Relaxed crystal structures

BiNbO4 (Cmc21), relaxed in r2SCAN+rVV10:
{"group": "Cmc2_1", "cell": {"a": 3.915, "b": 14.94, "c": 5.581}, "sites": [["Bi", "4a", 0, 0.1896, 0], ["Nb", "4a", 0, 0.4177, 0.0405], ["O", "4a", 0, 0.0929, 0.5731], ["O", "4a", 0, 0.2996, 0.2704], ["O", "4a", 0, 0.3248, 0.7961], ["O", "4a", 0, 0.4762, 0.3676]]}

NaBiO2 (Fdd2), relaxed in r2SCAN+rVV10:
{"group": "Fdd2", "cell": {"a": 7.047, "b": 9.923, "c": 6.882}, "sites": [["Na", "8a", 0, 0, 0], ["Bi", "8a", 0, 0, 0.4914], ["O", "16b", 0.0321, 0.2407, 0.5231]]}

NaBiO2 (Pm), relaxed in r2SCAN+rVV10:
{"group": "Pm", "cell": {"a": 3.538, "b": 3.466, "c": 4.905, "beta": 90.7}, "sites": [["Bi", "1a", 0, 0, 0], ["O", "1b", 0.4122, 0.5, 0.9841], ["O", "1a", -0.0048, 0, 0.4169], ["Na", "1b", 0.4876, 0.5, 0.4808]]}

Bi2O3 (R-3c), relaxed in r2SCAN+rVV10:
{"group": "R-3c", "cell": {"a": 6.336, "c": 13.627}, "sites": [["Bi", "12c", 0, 0, 0.1334], ["O", "18e", 0.2504, 0, 0.25]]}

KBiO2 (Fdd2), relaxed in r2SCAN+rVV10:
{"group": "Fdd2", "cell": {"a": 7.747, "b": 10.299, "c": 7.288}, "sites": [["K", "8a", 0, 0, 0], ["Bi", "8a", 0, 0, 0.499], ["O", "16b", 0.0557, 0.2738, 0.9463]]}
